Relaxed structures: I-42d ZnSiAs2(100) on I4/mmm K2HgO2(001)

1 cell of ZnSiAs2(100) on 4 of K2HgO2(001), with [010] along [1-10]; the film is strained by +0.0% and −2.5% in the plane and +1.2% along its normal. The learned potential PET-MAD placed the film on the substrate, for up to three pairs of terminations. DFT then relaxed up to 6 Å on each side of the interface, with the rest of the substrate held and the rest of the film rigid, and the same atoms of each slab alone.

The interface (32 As, 12 Hg, 24 K, 24 O, 16 Si and 16 Zn atoms), relaxed in r2SCAN+rVV10:
124
Lattice="3.856 3.856 0 -7.7119 7.7119 0 0 0 57.6" pbc="T T F"
K -1.921 1.931 6.581
K -5.777 5.787 6.581
K -1.921 5.787 6.581
K -5.777 9.643 6.581
O -3.848 3.859 7.002
O 0.008 3.859 7.002
O -7.704 7.715 7.002
O -3.848 7.715 7.002
Hg 0.004 0.003 8.976
Hg -3.852 3.859 8.976
Hg 0.004 3.859 8.976
Hg -3.852 7.715 8.976
O -0.005 3.855 10.947
O 3.851 3.855 10.947
O -3.861 7.711 10.947
O -0.005 7.711 10.947
K -1.928 1.928 11.332
K 1.928 1.928 11.332
K -5.784 5.784 11.332
K -1.928 5.784 11.332
K 0 0 13.572
K -3.856 3.856 13.572
K 0 3.856 13.572
K -3.856 7.712 13.572
O -1.928 1.928 13.963
O 1.928 1.928 13.963
O -5.784 5.784 13.963
O -1.928 5.784 13.963
Hg -1.928 1.928 15.949
Hg 1.928 1.928 15.949
Hg -5.784 5.784 15.949
Hg -1.928 5.784 15.949
O -1.928 1.928 17.935
O 1.928 1.928 17.935
O -5.784 5.784 17.935
O -1.928 5.784 17.935
K 0 0 18.327
K -3.856 3.856 18.327
K 0 3.856 18.327
K -3.856 7.712 18.327
K -1.928 1.928 20.566
K 1.928 1.928 20.566
K -5.784 5.784 20.566
K -1.928 5.784 20.566
O -3.857 7.713 20.938
O 0.001 0.001 20.974
O -3.857 3.857 20.951
O 0.001 3.855 20.977
Hg -0.001 0.008 22.945
Hg 0.007 3.844 22.948
Hg -3.862 7.717 22.907
Hg -0.002 7.7 22.92
O -0.003 0.014 24.913
O 0.007 3.84 24.916
O -3.86 7.712 24.871
O 0 7.686 24.886
K -1.944 5.777 25.28
K 1.924 5.781 25.324
K -1.927 9.636 25.322
K -5.758 9.627 25.375
As -3.698 6.244 28.266
As -3.633 8.778 28.43
Si -5.452 5.56 29.784
Zn -2.058 5.555 29.905
Si -5.6 9.106 29.871
Zn -0.325 1.441 30
As 2.416 3.421 31.078
As -1.392 3.487 31.055
As -1.291 7.469 31.094
As -5.392 7.306 31.339
Si -3.293 3.498 32.51
Si 0.525 3.609 32.47
Zn -3.29 7.35 32.526
Zn -7.335 7.372 32.7
As 0.534 1.725 33.947
As -3.361 5.381 33.948
As 0.515 5.465 33.875
As -3.36 9.257 34.055
Zn -1.422 1.596 35.368
Si -5.278 5.441 35.373
Zn -1.418 5.439 35.366
Si -5.278 9.305 35.374
As -5.276 7.373 36.708
As 2.386 3.48 36.785
As -1.373 7.409 36.784
As -1.422 3.517 36.86
Si -3.35 3.521 38.203
Si 0.506 3.513 38.202
Zn -7.202 7.367 38.195
Zn -3.35 7.38 38.197
As 0.508 5.445 39.537
As 0.555 1.625 39.613
As -3.398 5.408 39.614
As -3.35 9.301 39.689
Zn -1.422 1.596 41.026
Si -5.278 5.441 41.031
Zn -1.418 5.439 41.025
Si -5.278 9.305 41.032
As 2.386 3.48 42.443
As -5.276 7.373 42.366
As -1.373 7.409 42.442
As -1.422 3.517 42.519
Si -3.35 3.521 43.862
Si 0.506 3.513 43.861
Zn -7.202 7.367 43.854
Zn -3.35 7.38 43.856
As 0.508 5.445 45.196
As 0.555 1.625 45.272
As -3.398 5.408 45.273
As -3.35 9.301 45.348
Zn -1.404 5.548 46.593
Zn -1.412 1.509 46.69
Si -5.321 5.434 46.737
Si -5.258 9.253 46.708
As -1.314 3.601 47.909
As 2.341 3.381 48.146
As -5.241 7.347 48.156
As -1.296 7.403 48.157
Zn -3.188 6.276 49.221
Zn -7.318 7.992 49.347
Si -3.113 3.829 49.363
Si 0.41 3.704 49.499
As 1.037 5.75 50.848
As -0.25 1.931 51.003

The strained slab of I-42d ZnSiAs2(100) alone (32 As, 16 Si and 16 Zn atoms), relaxed in r2SCAN+rVV10:
64
Lattice="3.856 3.856 0 -7.7119 7.7119 0 0 0 35.84" pbc="T T F"
As -3.697 6.241 6.549
As -3.646 8.781 6.72
Si -5.454 5.564 8.069
Zn -2.054 5.561 8.188
Si -5.594 9.103 8.184
Zn -0.32 1.441 8.303
As 2.42 3.422 9.386
As -1.384 3.494 9.353
As -1.289 7.473 9.384
As -5.386 7.297 9.641
Si -3.29 3.502 10.804
Si 0.529 3.616 10.774
Zn -3.282 7.35 10.823
Zn -7.327 7.372 11.001
As 0.534 1.727 12.246
As -3.36 5.383 12.247
As 0.514 5.473 12.175
As -3.36 9.257 12.354
Zn -1.423 1.6 13.666
Si -5.279 5.445 13.671
Zn -1.418 5.443 13.665
Si -5.278 9.31 13.672
As -5.276 7.377 15.006
As 2.386 3.484 15.083
As -1.373 7.413 15.082
As -1.423 3.521 15.159
Si -3.35 3.526 16.502
Si 0.505 3.517 16.501
Zn -7.202 7.371 16.494
Zn -3.351 7.384 16.495
As 0.508 5.449 17.835
As 0.555 1.629 17.912
As -3.398 5.412 17.913
As -3.351 9.305 17.988
Zn -1.423 1.6 19.325
Si -5.279 5.445 19.33
Zn -1.418 5.443 19.323
Si -5.278 9.31 19.331
As 2.386 3.484 20.742
As -5.276 7.377 20.665
As -1.373 7.413 20.741
As -1.423 3.521 20.817
Si -3.35 3.526 22.16
Si 0.505 3.517 22.159
Zn -7.202 7.371 22.152
Zn -3.351 7.384 22.154
As 0.508 5.449 23.494
As 0.555 1.629 23.57
As -3.398 5.412 23.571
As -3.351 9.305 23.646
Zn -1.404 5.552 24.892
Zn -1.413 1.513 24.989
Si -5.322 5.439 25.036
Si -5.258 9.257 25.006
As -1.315 3.605 26.208
As 2.341 3.385 26.445
As -5.241 7.351 26.455
As -1.296 7.408 26.455
Zn -3.188 6.28 27.52
Zn -7.319 7.997 27.646
Si -3.113 3.833 27.661
Si 0.409 3.709 27.798
As 1.036 5.755 29.147
As -0.251 1.935 29.302
